Relaxed structures: Im-3m Li(110) on Pnma Nb2C(100)

7 cells of Li(110) on 4 of Nb2C(100), with [1-13] along [011]; the film is strained by +3.2% and −0.5% in the plane and −1.6% along its normal. The learned potential PET-MAD placed the film on the substrate, for up to three pairs of terminations. DFT then relaxed up to 6 Å on each side of the interface, with the rest of the substrate held and the rest of the film rigid, and the same atoms of each slab alone.

The interface (C24Li35Nb48), relaxed in r2SCAN+rVV10:
107
Lattice="3.0879 4.9641 0 -9.2636 4.9641 0 0 0 40.32" pbc="T T F"
Nb -3.857 3.663 7.158
Nb -0.769 3.663 7.158
Nb -6.945 8.627 7.158
Nb -3.857 8.627 7.158
C -2.312 2.401 7.733
C 0.776 2.401 7.733
C -5.399 7.365 7.733
C -2.312 7.365 7.733
Nb -0.768 1.126 8.599
Nb -6.944 6.09 8.599
Nb -3.856 6.09 8.599
Nb -0.768 6.09 8.599
Nb -5.401 3.662 9.697
Nb -2.313 3.662 9.697
Nb 0.774 3.662 9.697
Nb -5.401 8.627 9.697
C -6.947 4.945 10.521
C -3.859 4.945 10.521
C -0.771 4.945 10.521
C 2.317 4.945 10.521
Nb -8.492 6.202 11.351
Nb -5.404 6.202 11.351
Nb -2.316 6.202 11.351
Nb 0.772 6.202 11.351
Nb -6.948 3.74 12.37
Nb -3.86 3.74 12.37
Nb -0.772 3.741 12.37
Nb 2.316 3.741 12.37
C -8.492 5.015 13.227
C -5.404 5.015 13.227
C -2.316 5.015 13.227
C 0.772 5.015 13.227
Nb -0.772 1.32 14.093
Nb -6.948 6.284 14.093
Nb -3.86 6.284 14.093
Nb -0.772 6.284 14.093
Nb -5.404 3.802 15.114
Nb -2.316 3.802 15.114
Nb 0.772 3.802 15.114
Nb -5.404 8.766 15.114
C -3.86 2.533 15.98
C -0.772 2.533 15.98
C -6.948 7.497 15.98
C -3.86 7.497 15.98
Nb -2.316 1.258 16.838
Nb 0.772 1.258 16.838
Nb -5.404 6.223 16.838
Nb -2.316 6.223 16.838
Nb -3.853 3.694 17.861
Nb -0.768 3.692 17.866
Nb -6.946 8.66 17.866
Nb -3.858 8.661 17.861
C -2.313 2.428 18.72
C 0.773 2.429 18.722
C -5.404 7.396 18.72
C -2.313 7.396 18.712
Nb -6.949 6.114 19.545
Nb -3.859 6.113 19.536
Nb -0.772 6.11 19.541
Nb -0.77 1.147 19.551
Nb -5.405 3.633 20.634
Nb -2.314 3.611 20.657
Nb 0.774 3.615 20.662
Nb -5.401 8.585 20.657
C -6.948 4.891 21.506
C -3.857 4.892 21.484
C -0.766 4.881 21.496
C 2.319 4.883 21.505
Nb -2.307 6.16 22.145
Nb -8.492 6.137 22.208
Nb -5.398 6.147 22.184
Nb 0.775 6.138 22.193
Li 2.32 3.744 23.309
Li -3.873 3.767 23.258
Li -0.77 3.793 23.332
Li -3.841 8.665 23.272
Li -0.877 6.431 24.736
Li -6.829 6.112 24.758
Li -3.745 6.156 24.767
Li -0.88 1.365 24.881
Li 0.993 3.026 26.123
Li -5.433 9.205 26.13
Li -5.516 3.364 26.166
Li -2.328 3.961 26.203
Li 0.359 5.634 26.805
Li -5.246 6.305 26.857
Li -2.924 2.401 28.817
Li -0.277 3.819 28.817
Li -5.13 4.528 28.817
Li 2.37 5.237 28.817
Li -2.483 5.946 28.817
Li -7.335 6.656 28.817
Li -4.688 8.074 28.817
Li -0.501 2.049 31.203
Li 2.146 3.468 31.203
Li -2.706 4.177 31.203
Li -7.559 4.886 31.203
Li -0.06 5.595 31.203
Li -4.912 6.304 31.203
Li -2.265 7.723 31.203
Li -2.938 2.409 33.538
Li -0.291 3.827 33.538
Li -5.143 4.536 33.538
Li 2.356 5.245 33.538
Li -2.497 5.954 33.538
Li -7.349 6.663 33.538
Li -4.702 8.082 33.538

The strained slab of Im-3m Li(110) alone (Li35), relaxed in r2SCAN+rVV10:
35
Lattice="3.0879 4.9641 0 -9.2636 4.9641 0 0 0 23.04" pbc="T T F"
Li -2.983 2.19 6.802
Li -0.336 3.608 6.802
Li -5.189 4.317 6.802
Li 2.31 5.026 6.802
Li -2.542 5.735 6.802
Li -7.394 6.444 6.802
Li -4.748 7.863 6.802
Li -0.546 1.83 9.135
Li -2.752 3.958 9.135
Li -7.604 4.667 9.135
Li -0.105 5.376 9.135
Li -4.957 6.085 9.135
Li -2.31 7.503 9.135
Li -7.163 8.213 9.135
Li -2.968 2.181 11.517
Li -0.321 3.599 11.517
Li -5.174 4.308 11.517
Li 2.325 5.017 11.517
Li -2.527 5.726 11.517
Li -7.38 6.436 11.517
Li -4.733 7.854 11.517
Li -0.545 1.83 13.904
Li -2.751 3.957 13.904
Li -7.603 4.666 13.904
Li -0.104 5.375 13.904
Li -4.956 6.084 13.904
Li -2.309 7.503 13.904
Li -7.162 8.212 13.904
Li -2.982 2.189 16.238
Li -0.335 3.607 16.238
Li -5.188 4.316 16.238
Li 2.311 5.025 16.238
Li -2.541 5.734 16.238
Li -7.393 6.444 16.238
Li -4.747 7.862 16.238

The interface (C24Li35Nb48), relaxed in r2SCAN+rVV10:
107
Lattice="3.0879 4.9641 0 -9.2636 4.9641 0 0 0 40.32" pbc="T T F"
Nb -5.401 3.639 7.402
Nb -2.313 3.639 7.402
Nb 0.775 3.639 7.402
Nb -5.401 8.603 7.402
C -6.947 4.913 7.986
C -3.859 4.913 7.986
C -0.771 4.913 7.986
C 2.316 4.913 7.986
Nb -8.492 6.149 8.858
Nb -5.404 6.149 8.858
Nb -2.316 6.149 8.858
Nb 0.772 6.149 8.858
Nb -3.86 3.706 9.946
Nb -0.772 3.706 9.946
Nb -6.947 8.671 9.946
Nb -3.859 8.671 9.946
C -8.493 5.025 10.743
C -5.405 5.025 10.743
C -2.317 5.025 10.743
C 0.771 5.025 10.743
Nb -0.772 1.32 11.602
Nb -6.948 6.284 11.602
Nb -3.86 6.284 11.602
Nb -0.772 6.284 11.602
Nb -5.404 3.802 12.625
Nb -2.316 3.802 12.625
Nb 0.772 3.802 12.625
Nb -5.404 8.766 12.625
C -3.86 2.533 13.491
C -0.772 2.533 13.491
C -6.948 7.497 13.491
C -3.86 7.497 13.491
Nb -2.316 1.258 14.348
Nb 0.772 1.258 14.348
Nb -5.404 6.223 14.348
Nb -2.316 6.223 14.348
Nb -3.86 3.706 15.355
Nb -0.772 3.706 15.355
Nb -6.948 8.67 15.355
Nb -3.86 8.67 15.355
C -2.316 2.431 16.213
C 0.772 2.431 16.213
C -5.404 7.395 16.213
C -2.316 7.395 16.213
Nb -0.772 1.162 17.079
Nb -6.948 6.126 17.079
Nb -3.86 6.126 17.079
Nb -0.772 6.126 17.079
Nb 0.779 3.646 18.111
Nb -5.404 3.652 18.106
Nb -2.311 3.65 18.102
Nb -5.401 8.613 18.113
C -6.947 4.912 18.986
C -3.861 4.917 18.974
C -0.769 4.913 18.976
C 2.322 4.908 18.987
Nb -2.309 1.254 19.774
Nb 0.774 1.254 19.789
Nb -5.407 6.219 19.785
Nb -2.315 6.222 19.773
Nb -3.849 3.783 20.847
Nb -6.945 3.787 20.88
Nb -0.764 3.792 20.861
Nb 2.321 3.785 20.89
C -8.483 5.082 21.723
C -5.393 5.062 21.709
C -2.322 5.059 21.698
C 0.761 5.078 21.71
Nb -0.783 1.346 22.433
Nb -0.799 6.297 22.435
Nb -6.927 6.276 22.493
Nb -3.859 6.28 22.454
Li -5.321 3.802 23.323
Li -2.325 3.871 23.395
Li 0.781 3.962 23.479
Li -5.394 8.899 23.453
Li -2.542 1.613 24.927
Li 0.583 1.566 24.966
Li -5.041 5.594 25.159
Li -3.558 7.662 25.236
Li -2.084 5.643 25.382
Li -6.435 7.794 25.689
Li -0.662 3.57 26.046
Li -3.993 3.279 26.062
Li -7.275 4.885 26.283
Li 1.85 5.136 26.293
Li -1.641 2.301 28.416
Li 1.005 3.719 28.416
Li -3.847 4.428 28.416
Li -8.7 5.137 28.416
Li -1.2 5.847 28.416
Li -6.053 6.556 28.416
Li -3.406 7.974 28.416
Li 0.782 1.95 30.802
Li -4.071 2.659 30.802
Li -1.424 4.077 30.802
Li -6.276 4.786 30.802
Li 1.223 5.495 30.802
Li -3.63 6.205 30.802
Li -5.835 8.332 30.802
Li -1.655 2.309 33.137
Li 0.991 3.727 33.137
Li -3.861 4.436 33.137
Li -8.713 5.145 33.137
Li -1.214 5.855 33.137
Li -6.067 6.564 33.137
Li -3.42 7.982 33.137
